Relaxed structures: Pm-3m NbRh3(110) on C2/m Al2O3(100)

3 cells of NbRh3(110) on 4 of Al2O3(100), with [1-10] along [001]; the film is strained by +2.8% and +0.3% in the plane and −0.6% along its normal. The learned potential PET-MAD placed the film on the substrate, for up to three pairs of terminations. DFT then relaxed up to 6 Å on each side of the interface, with the rest of the substrate held and the rest of the film rigid, and the same atoms of each slab alone.

The strained slab of Pm-3m NbRh3(110) alone (15 Nb and 45 Rh atoms), relaxed in r2SCAN+rVV10:
60
Lattice="0 5.6097 0 -11.6114 0 0 0 0 25.6" pbc="T T F"
Rh -10.626 0.044 6.834
Rh -6.755 0.044 6.834
Rh -2.885 0.044 6.834
Rh -10.626 2.758 6.834
Rh -6.756 2.758 6.834
Rh -2.885 2.758 6.834
Nb -8.692 1.403 8.01
Nb -4.821 1.402 8.01
Nb -0.95 1.401 8.01
Rh -8.691 4.206 8.123
Rh -4.82 4.206 8.123
Rh -0.95 4.206 8.123
Rh -10.626 0 9.44
Rh -2.885 0 9.44
Rh -10.626 2.803 9.44
Rh -6.755 2.802 9.44
Rh -2.885 2.803 9.44
Rh -6.755 5.609 9.44
Rh -8.691 1.401 10.774
Rh -4.82 1.401 10.774
Rh -0.95 1.401 10.774
Nb -8.691 4.207 10.76
Nb -4.821 4.207 10.76
Nb -0.951 4.207 10.76
Rh -10.626 2.804 12.12
Rh -6.756 2.804 12.12
Rh -2.885 2.804 12.12
Rh -10.626 5.609 12.12
Rh -6.756 5.609 12.12
Rh -2.885 5.609 12.12
Nb -8.691 1.401 13.476
Nb -4.82 1.401 13.476
Nb -0.95 1.401 13.476
Rh -8.691 4.206 13.476
Rh -4.82 4.206 13.476
Rh -0.95 4.206 13.476
Rh -10.625 2.806 14.832
Rh -6.755 2.806 14.832
Rh -2.884 2.806 14.832
Rh -10.626 5.602 14.833
Rh -6.755 5.602 14.833
Rh -2.885 5.602 14.833
Rh -8.691 1.397 16.181
Rh -4.821 1.397 16.181
Rh -0.951 1.397 16.181
Nb -8.693 4.207 16.19
Nb -4.822 4.207 16.19
Nb -0.952 4.207 16.19
Rh -10.626 0.018 17.612
Rh -6.755 0.018 17.612
Rh -2.885 0.018 17.612
Rh -10.627 2.772 17.613
Rh -6.757 2.772 17.613
Rh -2.886 2.772 17.613
Nb -8.692 1.397 18.666
Nb -4.821 1.397 18.666
Nb -0.951 1.397 18.666
Rh -8.692 4.197 18.756
Rh -4.822 4.197 18.756
Rh -0.952 4.197 18.756

The interface (64 Al, 15 Nb, 96 O and 45 Rh atoms), relaxed in r2SCAN+rVV10:
220
Lattice="0 5.6097 0 -11.6114 0 0 0 0 50.4" pbc="T T F"
O -10.16 1.139 7.667
O -7.257 1.139 7.667
O -4.354 1.139 7.667
O -1.451 1.139 7.667
O -10.161 4.311 7.692
O -7.258 4.311 7.692
O -4.355 4.311 7.692
O -1.452 4.311 7.692
Al -8.708 5.534 7.926
Al -5.805 5.534 7.926
Al -2.902 5.534 7.926
Al 0 5.534 7.926
Al -10.159 2.719 8.506
Al -7.256 2.719 8.506
Al -4.354 2.719 8.506
Al -1.451 2.719 8.506
O -8.708 2.703 9.521
O -5.805 2.703 9.521
O -2.902 2.703 9.521
O 0.001 2.703 9.521
O -8.708 5.559 9.745
O -5.805 5.559 9.745
O -2.902 5.559 9.745
O 0.001 5.559 9.745
Al -10.159 5.522 10.711
Al -7.256 5.522 10.711
Al -4.354 5.522 10.711
Al -1.451 5.522 10.711
Al -8.708 2.798 11.403
Al -5.805 2.798 11.403
Al -2.902 2.798 11.403
Al 0.001 2.798 11.403
O -10.159 3.965 11.495
O -7.256 3.965 11.495
O -4.354 3.965 11.495
O -1.451 3.965 11.495
O -10.159 1.454 11.601
O -7.256 1.454 11.601
O -4.353 1.454 11.601
O -1.451 1.454 11.601
O -8.709 2.636 13.349
O -5.806 2.636 13.349
O -2.903 2.636 13.349
O 0 2.636 13.349
O -8.709 0.106 13.477
O -5.806 0.106 13.477
O -2.903 0.106 13.477
O 0 0.106 13.477
Al -10.16 1.284 13.519
Al -7.257 1.284 13.519
Al -4.354 1.284 13.519
Al -1.451 1.284 13.519
Al -8.709 4.162 14.287
Al -5.806 4.162 14.287
Al -2.903 4.162 14.287
Al 0 4.162 14.287
O -10.16 4.113 15.268
O -7.257 4.113 15.268
O -4.354 4.113 15.268
O -1.451 4.113 15.268
O -10.16 1.406 15.377
O -7.257 1.406 15.377
O -4.354 1.406 15.377
O -1.451 1.406 15.377
Al -8.709 1.357 16.359
Al -5.806 1.357 16.359
Al -2.903 1.357 16.359
Al 0 1.357 16.359
Al -10.16 4.235 17.127
Al -7.257 4.235 17.127
Al -4.354 4.235 17.127
Al -1.451 4.235 17.127
O -8.709 5.413 17.169
O -5.806 5.413 17.169
O -2.903 5.413 17.169
O 0 5.413 17.169
O -8.709 2.883 17.297
O -5.806 2.883 17.297
O -2.903 2.883 17.297
O 0 2.883 17.297
O -10.16 4.061 19.05
O -7.257 4.061 19.05
O -4.354 4.061 19.05
O -1.451 4.061 19.05
O -10.16 1.531 19.179
O -7.257 1.531 19.179
O -4.354 1.531 19.179
O -1.451 1.531 19.179
Al -8.709 2.709 19.221
Al -5.806 2.709 19.221
Al -2.903 2.709 19.221
Al 0 2.709 19.221
Al -10.16 5.587 19.988
Al -7.257 5.587 19.988
Al -4.354 5.587 19.988
Al -1.451 5.587 19.988
O -8.709 5.538 20.97
O -5.806 5.538 20.97
O -2.903 5.538 20.97
O 0 5.538 20.97
O -8.709 2.831 21.079
O -5.806 2.831 21.079
O -2.903 2.831 21.079
O 0 2.831 21.079
Al -10.16 2.782 22.061
Al -7.257 2.782 22.061
Al -4.354 2.782 22.061
Al -1.451 2.782 22.061
Al -8.709 0.05 22.829
Al -5.806 0.05 22.829
Al -2.903 0.05 22.829
Al 0 0.05 22.829
O -10.16 1.228 22.871
O -7.257 1.228 22.871
O -4.354 1.228 22.871
O -1.451 1.228 22.871
O -10.16 4.308 22.999
O -7.257 4.308 22.999
O -4.354 4.308 22.999
O -1.451 4.308 22.999
O -8.698 5.488 24.744
O -0.011 5.487 24.744
O -5.802 5.488 24.766
O -2.906 5.487 24.766
O -2.91 2.95 24.922
O -8.696 2.968 24.87
O -5.799 2.95 24.923
O -0.013 2.967 24.87
Al -10.16 4.136 24.918
Al -7.252 4.139 24.929
Al -4.354 4.135 24.937
Al -1.457 4.139 24.929
Al -8.69 1.411 25.661
Al -5.8 1.392 25.738
Al -2.908 1.392 25.738
Al -0.019 1.411 25.661
O -10.16 1.374 26.594
O -7.271 1.342 26.694
O -4.354 1.302 26.731
O -1.438 1.342 26.693
O -10.16 4.281 26.762
O -7.258 4.271 26.799
O -4.354 4.261 26.815
O -1.45 4.272 26.799
Al -5.813 4.189 27.777
Al -2.896 4.189 27.777
Al -11.598 4.268 27.768
Al -8.722 4.268 27.769
Al -10.16 1.496 28.405
O -5.792 2.601 28.529
O -2.917 2.601 28.529
O -11.586 2.684 28.517
O -8.734 2.684 28.517
Al -4.354 1.413 28.625
Al -7.335 1.477 28.572
Al -1.374 1.477 28.57
O -11.528 0.174 28.703
O -8.793 0.174 28.704
O -5.85 0.08 28.777
O -2.857 0.081 28.777
Rh -10.158 2.714 30.806
Rh -6.327 2.692 30.857
Rh -2.376 2.692 30.857
Nb -6.259 5.446 30.92
Nb -2.444 5.446 30.919
Nb -10.157 5.486 30.864
Rh -4.352 1.246 31.932
Rh -8.242 1.26 31.988
Rh -0.461 1.26 31.988
Rh -8.244 4.114 32.02
Rh -4.351 4.09 32.022
Rh -0.46 4.114 32.02
Nb -10.157 2.67 33.44
Nb -6.289 2.675 33.42
Nb -2.414 2.675 33.42
Rh -10.157 5.499 33.422
Rh -6.293 5.5 33.458
Rh -2.411 5.5 33.458
Rh -8.229 1.282 34.78
Rh -4.352 1.282 34.778
Rh -0.475 1.282 34.78
Rh -8.227 4.094 34.788
Rh -4.352 4.096 34.791
Rh -0.476 4.094 34.788
Rh -10.157 2.684 36.144
Rh -6.287 2.684 36.144
Rh -2.416 2.684 36.144
Nb -10.157 5.488 36.144
Nb -6.287 5.488 36.144
Nb -2.416 5.488 36.144
Rh -8.222 1.281 37.5
Rh -4.352 1.281 37.5
Rh -0.481 1.281 37.5
Rh -8.222 4.086 37.5
Rh -4.352 4.086 37.5
Rh -0.481 4.086 37.5
Rh -10.157 5.488 38.827
Rh -6.287 5.488 38.827
Rh -2.416 5.488 38.827
Nb -10.157 2.687 38.864
Nb -6.287 2.687 38.864
Nb -2.416 2.687 38.864
Rh -8.222 1.284 40.181
Rh -4.351 1.284 40.181
Rh -0.481 1.284 40.181
Rh -8.223 4.083 40.18
Rh -4.352 4.083 40.18
Rh -0.482 4.083 40.18
Rh -10.157 2.684 41.505
Rh -6.287 2.684 41.505
Rh -2.416 2.684 41.505
Nb -10.157 5.492 41.602
Nb -6.286 5.492 41.602
Nb -2.416 5.492 41.602
Rh -8.221 1.234 42.778
Rh -4.351 1.234 42.778
Rh -0.48 1.234 42.778
Rh -8.219 4.126 42.776
Rh -4.349 4.126 42.776
Rh -0.478 4.126 42.776

The strained slab of Pm-3m NbRh3(110) alone (15 Nb and 45 Rh atoms), relaxed in r2SCAN+rVV10:
60
Lattice="0 5.6097 0 -11.6114 0 0 0 0 25.6" pbc="T T F"
Rh -10.156 2.67 6.841
Rh -6.286 2.67 6.841
Rh -2.416 2.67 6.841
Nb -10.156 5.476 6.925
Nb -6.286 5.476 6.925
Nb -2.415 5.476 6.925
Rh -8.221 1.247 7.965
Rh -4.351 1.247 7.965
Rh -0.481 1.247 7.965
Rh -8.221 4.093 7.965
Rh -4.351 4.093 7.965
Rh -0.48 4.093 7.965
Nb -10.157 2.672 9.405
Nb -6.286 2.672 9.405
Nb -2.416 2.672 9.405
Rh -10.156 5.475 9.393
Rh -6.286 5.475 9.393
Rh -2.415 5.475 9.393
Rh -8.221 1.265 10.768
Rh -4.351 1.265 10.768
Rh -0.48 1.265 10.768
Rh -8.221 4.076 10.768
Rh -4.351 4.076 10.768
Rh -0.48 4.076 10.768
Rh -10.156 2.672 12.124
Rh -6.286 2.672 12.124
Rh -2.415 2.672 12.124
Nb -10.156 5.476 12.124
Nb -6.286 5.476 12.124
Nb -2.415 5.476 12.124
Rh -8.221 1.269 13.48
Rh -4.351 1.269 13.48
Rh -0.48 1.269 13.48
Rh -8.221 4.074 13.48
Rh -4.351 4.074 13.48
Rh -0.48 4.074 13.48
Nb -10.156 2.675 14.844
Nb -6.285 2.675 14.844
Nb -2.415 2.675 14.844
Rh -10.156 5.476 14.807
Rh -6.285 5.476 14.807
Rh -2.415 5.476 14.807
Rh -8.221 1.272 16.162
Rh -4.35 1.272 16.162
Rh -0.48 1.272 16.162
Rh -8.222 4.071 16.161
Rh -4.351 4.071 16.161
Rh -0.481 4.071 16.161
Rh -10.156 2.672 17.485
Rh -6.285 2.672 17.485
Rh -2.415 2.672 17.485
Nb -10.155 5.48 17.583
Nb -6.285 5.48 17.583
Nb -2.414 5.48 17.583
Rh -8.22 1.222 18.758
Rh -4.35 1.222 18.758
Rh -0.479 1.222 18.758
Rh -8.218 4.114 18.756
Rh -4.348 4.114 18.756
Rh -0.477 4.114 18.756

The interface (64 Al, 15 Nb, 96 O and 45 Rh atoms), relaxed in r2SCAN+rVV10:
220
Lattice="0 5.6097 0 -11.6114 0 0 0 0 50.4" pbc="T T F"
O -10.16 1.139 7.128
O -7.257 1.139 7.128
O -4.354 1.139 7.128
O -1.451 1.139 7.128
O -10.161 4.311 7.153
O -7.258 4.311 7.153
O -4.355 4.311 7.153
O -1.452 4.311 7.153
Al -8.708 5.534 7.387
Al -5.805 5.534 7.387
Al -2.902 5.534 7.387
Al 0 5.534 7.387
Al -10.159 2.719 7.967
Al -7.256 2.719 7.967
Al -4.354 2.719 7.967
Al -1.451 2.719 7.967
O -8.708 2.703 8.982
O -5.805 2.703 8.982
O -2.902 2.703 8.982
O 0.001 2.703 8.982
O -8.708 5.559 9.206
O -5.805 5.559 9.206
O -2.902 5.559 9.206
O 0.001 5.559 9.206
Al -10.159 5.522 10.172
Al -7.256 5.522 10.172
Al -4.354 5.522 10.172
Al -1.451 5.522 10.172
Al -8.708 2.798 10.864
Al -5.805 2.798 10.864
Al -2.902 2.798 10.864
Al 0.001 2.798 10.864
O -10.159 3.965 10.956
O -7.256 3.965 10.956
O -4.354 3.965 10.956
O -1.451 3.965 10.956
O -10.159 1.454 11.061
O -7.256 1.454 11.061
O -4.353 1.454 11.061
O -1.451 1.454 11.061
O -8.709 2.636 12.809
O -5.806 2.636 12.809
O -2.903 2.636 12.809
O 0 2.636 12.809
O -8.709 0.106 12.938
O -5.806 0.106 12.938
O -2.903 0.106 12.938
O 0 0.106 12.938
Al -10.16 1.284 12.979
Al -7.257 1.284 12.979
Al -4.354 1.284 12.979
Al -1.451 1.284 12.979
Al -8.709 4.162 13.748
Al -5.806 4.162 13.748
Al -2.903 4.162 13.748
Al 0 4.162 13.748
O -10.16 4.113 14.729
O -7.257 4.113 14.729
O -4.354 4.113 14.729
O -1.451 4.113 14.729
O -10.16 1.406 14.838
O -7.257 1.406 14.838
O -4.354 1.406 14.838
O -1.451 1.406 14.838
Al -8.709 1.357 15.82
Al -5.806 1.357 15.82
Al -2.903 1.357 15.82
Al 0 1.357 15.82
Al -10.16 4.235 16.588
Al -7.257 4.235 16.588
Al -4.354 4.235 16.588
Al -1.451 4.235 16.588
O -8.709 5.413 16.63
O -5.806 5.413 16.63
O -2.903 5.413 16.63
O 0 5.413 16.63
O -8.709 2.883 16.758
O -5.806 2.883 16.758
O -2.903 2.883 16.758
O 0 2.883 16.758
O -10.16 4.061 18.511
O -7.257 4.061 18.511
O -4.354 4.061 18.511
O -1.451 4.061 18.511
O -10.16 1.531 18.64
O -7.257 1.531 18.64
O -4.354 1.531 18.64
O -1.451 1.531 18.64
Al -8.709 2.709 18.681
Al -5.806 2.709 18.681
Al -2.903 2.709 18.681
Al 0 2.709 18.681
Al -10.16 5.587 19.449
Al -7.257 5.587 19.449
Al -4.354 5.587 19.449
Al -1.451 5.587 19.449
O -8.709 5.538 20.431
O -5.806 5.538 20.431
O -2.903 5.538 20.431
O 0 5.538 20.431
O -8.709 2.831 20.54
O -5.806 2.831 20.54
O -2.903 2.831 20.54
O 0 2.831 20.54
Al -10.16 2.782 21.522
Al -7.257 2.782 21.522
Al -4.354 2.782 21.522
Al -1.451 2.782 21.522
Al -8.709 0.05 22.29
Al -5.806 0.05 22.29
Al -2.903 0.05 22.29
Al 0 0.05 22.29
O -10.16 1.228 22.332
O -7.257 1.228 22.332
O -4.354 1.228 22.332
O -1.451 1.228 22.332
O -10.16 4.308 22.46
O -7.257 4.308 22.46
O -4.354 4.308 22.46
O -1.451 4.308 22.46
O -8.707 5.49 24.221
O -5.808 5.487 24.218
O -2.904 5.486 24.218
O -0.002 5.488 24.22
O -8.706 2.968 24.331
O -5.804 2.963 24.333
O -2.906 2.962 24.336
O -0.006 2.966 24.331
Al -10.162 4.135 24.386
Al -7.254 4.137 24.391
Al -4.354 4.136 24.396
Al -1.458 4.136 24.393
Al -8.704 1.417 25.135
Al -5.806 1.411 25.135
Al -2.906 1.409 25.139
Al -0.008 1.414 25.133
O -10.162 1.397 26.1
O -7.253 1.393 26.118
O -4.358 1.365 26.111
O -1.456 1.378 26.117
O -10.163 4.243 26.253
O -7.249 4.238 26.266
O -4.355 4.239 26.271
O -1.461 4.236 26.268
Al -8.71 4.258 27.238
Al -0.002 4.251 27.244
Al -5.803 4.227 27.27
Al -2.908 4.203 27.275
Al -10.165 1.372 27.938
Al -4.347 1.332 27.955
Al -7.248 1.367 27.97
Al -1.471 1.353 27.97
O -2.901 0.141 28.146
O -11.603 0.182 28.101
O -8.717 0.187 28.091
O -5.815 0.165 28.134
O -2.926 2.626 28.09
O -11.607 2.666 28.069
O -8.716 2.668 28.059
O -5.783 2.656 28.115
Rh -4.593 2.926 30.106
Rh -8.453 2.67 30.186
Rh -0.51 2.72 30.17
Nb -10.332 1.569 31.446
Nb -6.445 1.635 31.408
Nb -2.582 1.683 31.402
Rh -2.585 4.433 31.444
Rh -6.486 4.471 31.449
Rh -10.319 4.516 31.47
Rh -8.369 0.264 32.734
Rh -4.514 0.265 32.67
Rh -0.686 0.264 32.706
Rh -8.389 3.079 32.745
Rh -4.521 3.066 32.705
Rh -0.663 3.075 32.735
Rh -2.602 1.666 34.041
Nb -10.328 4.501 34.046
Nb -6.456 4.492 34.039
Nb -2.59 4.479 34.031
Rh -10.332 1.68 34.087
Rh -6.444 1.675 34.058
Rh -8.387 0.298 35.434
Rh -4.521 0.297 35.427
Rh -0.663 0.297 35.428
Rh -8.39 3.093 35.441
Rh -4.523 3.089 35.431
Rh -0.657 3.09 35.438
Nb -10.329 1.692 36.778
Nb -6.458 1.692 36.778
Nb -2.588 1.692 36.778
Rh -10.329 4.497 36.778
Rh -6.458 4.497 36.778
Rh -2.588 4.497 36.778
Rh -8.393 0.299 38.115
Rh -4.522 0.299 38.115
Rh -0.652 0.299 38.115
Rh -8.394 3.098 38.115
Rh -4.523 3.098 38.115
Rh -0.653 3.098 38.115
Rh -10.329 1.689 39.464
Rh -6.459 1.689 39.464
Rh -2.588 1.689 39.464
Nb -10.33 4.498 39.5
Nb -6.46 4.498 39.5
Nb -2.59 4.498 39.5
Rh -8.394 0.262 40.84
Rh -4.524 0.262 40.84
Rh -0.653 0.262 40.84
Rh -8.392 3.097 40.8
Rh -4.522 3.097 40.8
Rh -0.651 3.097 40.8
Nb -10.33 1.632 42.108
Nb -6.459 1.632 42.108
Nb -2.589 1.632 42.108
Rh -10.329 4.453 42.105
Rh -6.458 4.453 42.105
Rh -2.588 4.453 42.105
Rh -8.387 2.662 43.342
Rh -4.517 2.662 43.342
Rh -0.646 2.662 43.342

The strained slab of Pm-3m NbRh3(110) alone (15 Nb and 45 Rh atoms), relaxed in r2SCAN+rVV10:
60
Lattice="0 5.6097 0 -11.6114 0 0 0 0 26.88" pbc="T T F"
Rh -8.403 2.742 6.86
Rh -4.524 2.748 6.859
Rh -0.659 2.749 6.859
Nb -10.338 1.677 8.086
Nb -6.463 1.682 8.087
Nb -2.593 1.678 8.085
Rh -10.335 4.526 8.11
Rh -6.465 4.525 8.11
Rh -2.594 4.526 8.11
Rh -8.399 0.325 9.374
Rh -4.53 0.325 9.375
Rh -0.659 0.324 9.376
Rh -8.399 3.159 9.412
Rh -4.529 3.159 9.413
Rh -0.659 3.159 9.413
Rh -10.335 1.728 10.736
Rh -6.464 1.728 10.735
Rh -2.594 1.728 10.735
Nb -10.335 4.55 10.711
Nb -6.465 4.549 10.711
Nb -2.594 4.55 10.712
Rh -8.399 0.353 12.097
Rh -4.529 0.353 12.097
Rh -0.659 0.353 12.098
Rh -8.4 3.152 12.103
Rh -4.529 3.152 12.103
Rh -0.659 3.152 12.103
Nb -10.335 1.753 13.445
Nb -6.465 1.753 13.445
Nb -2.594 1.753 13.445
Rh -10.335 4.558 13.445
Rh -6.465 4.558 13.445
Rh -2.594 4.558 13.445
Rh -8.399 0.359 14.782
Rh -4.529 0.359 14.782
Rh -0.658 0.359 14.782
Rh -8.4 3.158 14.782
Rh -4.529 3.158 14.782
Rh -0.659 3.158 14.782
Rh -10.335 1.75 16.131
Rh -6.465 1.75 16.131
Rh -2.594 1.75 16.131
Nb -10.336 4.559 16.167
Nb -6.466 4.559 16.167
Nb -2.595 4.559 16.167
Rh -8.4 0.323 17.507
Rh -4.53 0.323 17.507
Rh -0.659 0.323 17.507
Rh -8.398 3.158 17.467
Rh -4.528 3.158 17.467
Rh -0.657 3.158 17.467
Nb -10.336 1.693 18.775
Nb -6.465 1.693 18.775
Nb -2.595 1.693 18.775
Rh -10.335 4.513 18.772
Rh -6.464 4.513 18.772
Rh -2.594 4.513 18.772
Rh -8.393 2.722 20.009
Rh -4.523 2.722 20.009
Rh -0.652 2.722 20.009
